Relaxed surfaces of Pd5InSe (P4/mmm)

Miller indices refer to the conventional cell with roughly a = 4.1 Å, c = 7.1 Å. A slab's termination, or an adsorbate's site, needn't be the most stable one. Unless it was free, the lattice is the bulk crystal's, which may come from another functional.

A (001) slab (4 In, 20 Pd and 4 Se atoms), relaxed in RPBE:
28
Lattice="5.8206 0 0 0 5.8206 0 0 0 28.767" pbc="T T F"
Se 0 0 7.464
Pd 1.487 1.487 8.799
Pd 4.334 1.487 8.799
Pd 1.487 4.334 8.799
Pd 4.334 4.334 8.799
In 2.91 0 10.743
In 0 2.91 10.743
Pd 0 0 10.844
Pd 2.91 2.91 10.807
Pd 1.445 1.445 12.831
Pd 4.376 1.445 12.831
Pd 1.445 4.376 12.831
Pd 4.376 4.376 12.831
Se 2.91 2.91 14.323
Se 0 0 14.444
Pd 1.466 1.466 15.936
Pd 4.355 1.466 15.936
Pd 1.466 4.355 15.936
Pd 4.355 4.355 15.936
Pd 2.91 2.91 17.923
Pd 0 0 17.96
In 2.91 0 18.024
In 0 2.91 18.024
Pd 1.423 1.423 19.968
Pd 4.397 1.423 19.968
Pd 1.423 4.397 19.968
Pd 4.397 4.397 19.968
Se 2.91 2.91 21.303

A (001) slab with O added as an adsorbate (8 In, 1 O, 40 Pd and 8 Se atoms), relaxed in RPBE with the first 30 atoms held:
57
Lattice="5.8206 5.8206 0 -5.8206 5.8206 0 0 0 28.767" pbc="T T F"
Se 0 0 6.214
Se 0 5.821 6.214
Pd -1.487 1.487 7.549
Pd 1.487 1.487 7.549
Pd -4.334 4.334 7.549
Pd -1.487 4.334 7.549
Pd 1.487 4.334 7.549
Pd 4.334 4.334 7.549
Pd -1.487 7.308 7.549
Pd 1.487 7.308 7.549
In 0 2.91 9.493
In -2.91 5.821 9.493
In 2.91 5.821 9.493
In 0 8.731 9.493
Pd 0 0 9.594
Pd -2.91 2.91 9.557
Pd 2.91 2.91 9.557
Pd 0 5.821 9.594
Pd -1.445 1.445 11.581
Pd 1.445 1.445 11.581
Pd -4.376 4.376 11.581
Pd -1.445 4.376 11.581
Pd 1.445 4.376 11.581
Pd 4.376 4.376 11.581
Pd -1.445 7.265 11.581
Pd 1.445 7.265 11.581
Se -2.91 2.91 13.073
Se 2.91 2.91 13.073
Se 0 0 13.194
Se 0 5.821 13.194
Pd -1.471 1.471 14.713
Pd 1.471 1.471 14.713
Pd -4.349 4.349 14.713
Pd 4.349 4.349 14.713
Pd -1.464 4.357 14.696
Pd 1.464 4.357 14.696
Pd -1.464 7.285 14.696
Pd 1.464 7.285 14.696
Pd 0 0 16.661
Pd -2.91 2.91 16.732
Pd 2.91 2.91 16.732
Pd 0 5.821 16.74
In 0 2.937 16.765
In -2.884 5.821 16.765
In 2.884 5.821 16.765
In 0 8.705 16.765
Pd -1.433 4.388 18.736
Pd 1.433 4.388 18.736
Pd -1.433 7.253 18.736
Pd 1.433 7.253 18.736
Pd -1.416 1.416 18.769
Pd 1.416 1.416 18.769
Pd -4.404 4.404 18.769
Pd 4.404 4.404 18.769
O 0 0 19.652
Se -2.91 2.91 20.087
Se 2.91 2.91 20.087

A (001) slab with O added as an adsorbate (8 In, 1 O, 40 Pd and 8 Se atoms), relaxed in RPBE with the first 30 atoms held:
57
Lattice="5.8206 5.8206 0 -5.8206 5.8206 0 0 0 28.767" pbc="T T F"
Se 0 0 6.214
Se 0 5.821 6.214
Pd -1.487 1.487 7.549
Pd 1.487 1.487 7.549
Pd -4.334 4.334 7.549
Pd -1.487 4.334 7.549
Pd 1.487 4.334 7.549
Pd 4.334 4.334 7.549
Pd -1.487 7.308 7.549
Pd 1.487 7.308 7.549
In 0 2.91 9.493
In -2.91 5.821 9.493
In 2.91 5.821 9.493
In 0 8.731 9.493
Pd 0 0 9.594
Pd -2.91 2.91 9.557
Pd 2.91 2.91 9.557
Pd 0 5.821 9.594
Pd -1.445 1.445 11.581
Pd 1.445 1.445 11.581
Pd -4.376 4.376 11.581
Pd -1.445 4.376 11.581
Pd 1.445 4.376 11.581
Pd 4.376 4.376 11.581
Pd -1.445 7.265 11.581
Pd 1.445 7.265 11.581
Se -2.91 2.91 13.073
Se 2.91 2.91 13.073
Se 0 0 13.194
Se 0 5.821 13.194
Pd -1.462 1.462 14.684
Pd 1.467 1.467 14.714
Pd -4.358 4.358 14.684
Pd -1.462 4.358 14.684
Pd 1.467 4.354 14.714
Pd 4.354 4.354 14.714
Pd -1.467 7.288 14.714
Pd 1.462 7.283 14.684
Pd 0 0 16.723
Pd -2.91 2.91 16.667
Pd 2.91 2.91 16.713
Pd 0 5.821 16.723
In -0.019 2.91 16.771
In -2.91 5.801 16.771
In 2.91 5.84 16.771
In 0.019 8.731 16.771
Pd -1.434 1.434 18.72
Pd 1.402 1.402 18.742
Pd -4.386 4.386 18.72
Pd -1.434 4.386 18.72
Pd 1.402 4.419 18.742
Pd 4.419 4.419 18.742
Pd -1.402 7.222 18.742
Pd 1.434 7.255 18.72
Se 2.91 2.91 19.974
Se -2.91 2.91 20.092
O 2.91 2.91 21.644

A (001) slab with O2H added as an adsorbate (1 H, 8 In, 2 O, 40 Pd and 8 Se atoms), relaxed in RPBE with the first 30 atoms held:
59
Lattice="5.8206 5.8206 0 -5.8206 5.8206 0 0 0 28.767" pbc="T T F"
Se 0 0 6.214
Se 0 5.821 6.214
Pd -1.487 1.487 7.549
Pd 1.487 1.487 7.549
Pd -4.334 4.334 7.549
Pd -1.487 4.334 7.549
Pd 1.487 4.334 7.549
Pd 4.334 4.334 7.549
Pd -1.487 7.308 7.549
Pd 1.487 7.308 7.549
In 0 2.91 9.493
In -2.91 5.821 9.493
In 2.91 5.821 9.493
In 0 8.731 9.493
Pd 0 0 9.594
Pd -2.91 2.91 9.557
Pd 2.91 2.91 9.557
Pd 0 5.821 9.594
Pd -1.445 1.445 11.581
Pd 1.445 1.445 11.581
Pd -4.376 4.376 11.581
Pd -1.445 4.376 11.581
Pd 1.445 4.376 11.581
Pd 4.376 4.376 11.581
Pd -1.445 7.265 11.581
Pd 1.445 7.265 11.581
Se -2.91 2.91 13.073
Se 2.91 2.91 13.073
Se 0 0 13.194
Se 0 5.821 13.194
Pd -1.462 1.47 14.686
Pd 1.463 1.469 14.685
Pd -4.345 4.346 14.72
Pd 4.344 4.347 14.72
Pd -1.462 4.357 14.692
Pd 1.461 4.356 14.692
Pd -1.467 7.281 14.687
Pd 1.468 7.28 14.688
Pd 0 0.034 16.697
Pd -2.86 2.867 16.709
Pd 2.861 2.867 16.709
Pd 0 5.826 16.73
In 0 8.719 16.742
In 0 2.931 16.788
In -2.901 5.825 16.769
In 2.901 5.825 16.77
Pd -1.441 4.429 18.732
Pd 1.441 4.428 18.733
Pd -1.409 7.269 18.725
Pd 1.41 7.268 18.725
Pd -1.425 10.201 18.664
Pd 1.425 10.202 18.663
Pd -1.444 1.446 18.779
Pd 1.444 1.446 18.78
Se -2.855 8.778 20.077
Se 2.854 8.779 20.076
O -0.001 0.671 20.245
O 0 1.369 21.55
H 0.017 0.591 22.142

A (001) slab with O2H added as an adsorbate (1 H, 8 In, 2 O, 40 Pd and 8 Se atoms), relaxed in RPBE with the first 30 atoms held:
59
Lattice="5.8206 5.8206 0 -5.8206 5.8206 0 0 0 28.767" pbc="T T F"
Se 0 0 6.214
Se 0 5.821 6.214
Pd -1.487 1.487 7.549
Pd 1.487 1.487 7.549
Pd -4.334 4.334 7.549
Pd -1.487 4.334 7.549
Pd 1.487 4.334 7.549
Pd 4.334 4.334 7.549
Pd -1.487 7.308 7.549
Pd 1.487 7.308 7.549
In 0 2.91 9.493
In -2.91 5.821 9.493
In 2.91 5.821 9.493
In 0 8.731 9.493
Pd 0 0 9.594
Pd -2.91 2.91 9.557
Pd 2.91 2.91 9.557
Pd 0 5.821 9.594
Pd -1.445 1.445 11.581
Pd 1.445 1.445 11.581
Pd -4.376 4.376 11.581
Pd -1.445 4.376 11.581
Pd 1.445 4.376 11.581
Pd 4.376 4.376 11.581
Pd -1.445 7.265 11.581
Pd 1.445 7.265 11.581
Se -2.91 2.91 13.073
Se 2.91 2.91 13.073
Se 0 0 13.194
Se 0 5.821 13.194
Pd -1.47 4.361 14.686
Pd 1.47 4.361 14.686
Pd -4.347 7.292 14.724
Pd -1.463 7.285 14.693
Pd 1.463 7.285 14.692
Pd 4.347 7.292 14.723
Pd -1.458 10.169 14.684
Pd 1.458 10.169 14.684
In -0.001 2.925 16.731
Pd 0 5.818 16.726
Pd -2.855 8.782 16.707
Pd 2.855 8.782 16.708
Pd 0 11.586 16.705
In -2.899 5.816 16.767
In 2.9 5.817 16.767
In 0 8.709 16.802
Pd -1.417 1.438 18.646
Pd 1.417 1.437 18.644
Pd -1.405 4.372 18.717
Pd 1.405 4.373 18.717
Pd -1.447 7.212 18.73
Pd 1.448 7.212 18.73
Pd -4.365 4.384 18.814
Pd 4.365 4.385 18.815
Se -2.843 2.856 20.074
Se 2.842 2.854 20.073
O 0.001 10.314 20.425
O 0.002 11.537 21.239
H -0.002 11.135 22.132

A (001) slab with O2H added as an adsorbate (1 H, 8 In, 2 O, 40 Pd and 8 Se atoms), relaxed in RPBE with the first 30 atoms held:
59
Lattice="5.8206 5.8206 0 -5.8206 5.8206 0 0 0 28.767" pbc="T T F"
Se 0 0 6.214
Se 0 5.821 6.214
Pd -1.487 1.487 7.549
Pd 1.487 1.487 7.549
Pd -4.334 4.334 7.549
Pd -1.487 4.334 7.549
Pd 1.487 4.334 7.549
Pd 4.334 4.334 7.549
Pd -1.487 7.308 7.549
Pd 1.487 7.308 7.549
In 0 2.91 9.493
In -2.91 5.821 9.493
In 2.91 5.821 9.493
In 0 8.731 9.493
Pd 0 0 9.594
Pd -2.91 2.91 9.557
Pd 2.91 2.91 9.557
Pd 0 5.821 9.594
Pd -1.445 1.445 11.581
Pd 1.445 1.445 11.581
Pd -4.376 4.376 11.581
Pd -1.445 4.376 11.581
Pd 1.445 4.376 11.581
Pd 4.376 4.376 11.581
Pd -1.445 7.265 11.581
Pd 1.445 7.265 11.581
Se -2.91 2.91 13.073
Se 2.91 2.91 13.073
Se 0 0 13.194
Se 0 5.821 13.194
Pd -1.463 1.463 14.684
Pd 1.465 1.465 14.707
Pd -4.358 4.358 14.684
Pd -1.463 4.358 14.684
Pd 1.464 4.357 14.708
Pd 4.355 4.356 14.705
Pd -1.463 7.285 14.707
Pd 1.463 7.284 14.684
Pd -2.911 2.91 16.662
Pd 2.912 2.911 16.7
Pd 0.001 5.822 16.728
Pd 5.819 5.82 16.721
In -0.008 2.913 16.772
In -2.908 5.814 16.772
In 2.909 5.828 16.774
In 0.007 8.73 16.773
Pd -1.437 1.44 18.719
Pd 1.386 1.389 18.732
Pd -4.381 4.384 18.718
Pd -1.442 4.38 18.718
Pd 1.381 4.438 18.748
Pd 4.435 4.436 18.738
Pd -1.38 7.203 18.749
Pd 1.442 7.263 18.719
Se -2.909 8.73 19.934
Se -2.909 2.911 20.091
O -2.894 8.698 21.946
O 1.96 3.786 22.487
H 1.19 3.197 22.634
